Relaxed surfaces of WSi2 (P6222)

Miller indices refer to the conventional cell with roughly a = 4.6 Å, c = 6.7 Å. A slab's termination, or an adsorbate's site, needn't be the most stable one. Unless it was free, the lattice is the bulk crystal's, which may come from another functional.

A (0001) slab with C added as an adsorbate (CSi36W18), relaxed in RPBE with the first 36 atoms held:
55
Lattice="0 8.0255 0 -6.9503 4.0128 0 0 0 25.8608" pbc="T T F"
Si -2.366 2.632 6.054
Si -6.901 5.394 6.054
Si -2.268 5.394 6.054
Si -4.683 6.644 6.054
Si -0.049 6.644 6.054
Si -4.585 9.407 6.054
W -4.634 4.013 6.331
W 0 4.013 6.331
W -2.317 8.026 6.331
Si -1.087 0.669 8.341
Si -1.23 3.344 8.341
Si -3.404 4.681 8.341
Si -3.547 7.357 8.341
Si -5.721 8.694 8.341
Si -5.863 11.37 8.341
W -3.475 2.006 8.412
W -5.792 6.019 8.412
W -1.158 6.019 8.412
W -1.158 2.006 10.587
Si -3.451 3.372 10.568
Si -5.816 4.654 10.568
Si -1.183 4.654 10.568
W -3.475 6.019 10.587
Si -5.768 7.385 10.568
Si -1.134 7.385 10.568
Si -3.5 8.666 10.568
W -5.792 10.032 10.587
Si -0.012 1.302 12.793
Si -2.305 2.71 12.793
W -4.634 4.013 12.774
W 0 4.013 12.774
Si -2.329 5.315 12.793
Si -4.621 6.723 12.793
W -2.317 8.026 12.774
Si -4.646 9.328 12.793
Si -6.938 10.736 12.793
W -3.465 2.007 14.958
Si -5.816 3.413 14.999
Si -1.196 3.389 15.044
Si -3.438 4.637 15.044
W -5.792 6.019 14.956
W -1.169 6.018 14.958
Si -3.507 7.414 15.022
Si -5.768 8.626 14.999
Si -1.127 8.637 15.022
W -5.792 10.032 17.01
W -1.187 1.923 17.102
W -3.447 6.103 17.102
Si -3.515 3.336 17.319
Si -5.754 4.746 17.278
Si -1.118 4.689 17.319
Si -0.939 7.223 17.318
Si -5.83 7.292 17.278
Si -3.695 8.828 17.318
C -2.317 8.026 18.139

A (0001) slab with N added as an adsorbate (NSi36W18), relaxed in RPBE with the first 36 atoms held:
55
Lattice="0 8.0255 0 -6.9503 4.0128 0 0 0 25.8608" pbc="T T F"
Si -2.366 2.632 6.054
Si -6.901 5.394 6.054
Si -2.268 5.394 6.054
Si -4.683 6.644 6.054
Si -0.049 6.644 6.054
Si -4.585 9.407 6.054
W -4.634 4.013 6.331
W 0 4.013 6.331
W -2.317 8.026 6.331
Si -1.087 0.669 8.341
Si -1.23 3.344 8.341
Si -3.404 4.681 8.341
Si -3.547 7.357 8.341
Si -5.721 8.694 8.341
Si -5.863 11.37 8.341
W -3.475 2.006 8.412
W -5.792 6.019 8.412
W -1.158 6.019 8.412
W -1.158 2.006 10.587
Si -3.451 3.372 10.568
Si -5.816 4.654 10.568
Si -1.183 4.654 10.568
W -3.475 6.019 10.587
Si -5.768 7.385 10.568
Si -1.134 7.385 10.568
Si -3.5 8.666 10.568
W -5.792 10.032 10.587
Si -0.012 1.302 12.793
Si -2.305 2.71 12.793
W -4.634 4.013 12.774
W 0 4.013 12.774
Si -2.329 5.315 12.793
Si -4.621 6.723 12.793
W -2.317 8.026 12.774
Si -4.646 9.328 12.793
Si -6.938 10.736 12.793
W -5.803 6.032 14.931
Si -5.834 3.399 15.031
Si -1.186 3.407 14.985
Si -3.441 4.583 14.992
W -1.17 6.034 14.96
Si -3.495 7.418 15.025
Si -5.757 8.629 15.02
Si -1.113 8.641 15.033
W -3.468 10.018 14.975
W -3.513 5.947 16.985
W -1.126 2 17.076
W -5.845 10.014 17.055
Si -3.556 3.288 17.311
Si -1.168 4.642 17.261
Si -5.794 4.694 17.272
Si -5.807 7.254 17.284
Si -3.623 8.63 17.372
Si -1.247 7.097 17.561
N -2.002 8.651 18.231

A (0001) slab with N added as an adsorbate (NSi36W18), relaxed in RPBE with the first 36 atoms held:
55
Lattice="0 8.0255 0 -6.9503 4.0128 0 0 0 25.8608" pbc="T T F"
Si -2.366 2.632 6.054
Si -6.901 5.394 6.054
Si -2.268 5.394 6.054
Si -4.683 6.644 6.054
Si -0.049 6.644 6.054
Si -4.585 9.407 6.054
W -4.634 4.013 6.331
W 0 4.013 6.331
W -2.317 8.026 6.331
Si -1.087 0.669 8.341
Si -1.23 3.344 8.341
Si -3.404 4.681 8.341
Si -3.547 7.357 8.341
Si -5.721 8.694 8.341
Si -5.863 11.37 8.341
W -3.475 2.006 8.412
W -5.792 6.019 8.412
W -1.158 6.019 8.412
W -1.158 2.006 10.587
Si -3.451 3.372 10.568
Si -5.816 4.654 10.568
Si -1.183 4.654 10.568
W -3.475 6.019 10.587
Si -5.768 7.385 10.568
Si -1.134 7.385 10.568
Si -3.5 8.666 10.568
W -5.792 10.032 10.587
Si -0.012 1.302 12.793
Si -2.305 2.71 12.793
W -4.634 4.013 12.774
W 0 4.013 12.774
Si -2.329 5.315 12.793
Si -4.621 6.723 12.793
W -2.317 8.026 12.774
Si -4.646 9.328 12.793
Si -6.938 10.736 12.793
W -5.792 6.019 14.949
W -3.462 1.999 14.971
Si -5.816 3.4 15.006
Si -1.187 3.403 15.033
Si -3.447 4.622 15.033
W -1.171 6.026 14.971
Si -3.506 7.399 15.01
Si -5.767 8.639 15.006
Si -1.128 8.652 15.01
W -5.792 10.032 17.042
W -1.158 1.976 17.07
W -3.476 6.05 17.07
Si -3.498 3.313 17.336
Si -5.762 4.744 17.281
Si -1.136 4.712 17.336
Si -5.822 7.294 17.281
Si -0.967 7.269 17.278
Si -3.667 8.782 17.278
N -2.317 8.026 18.116
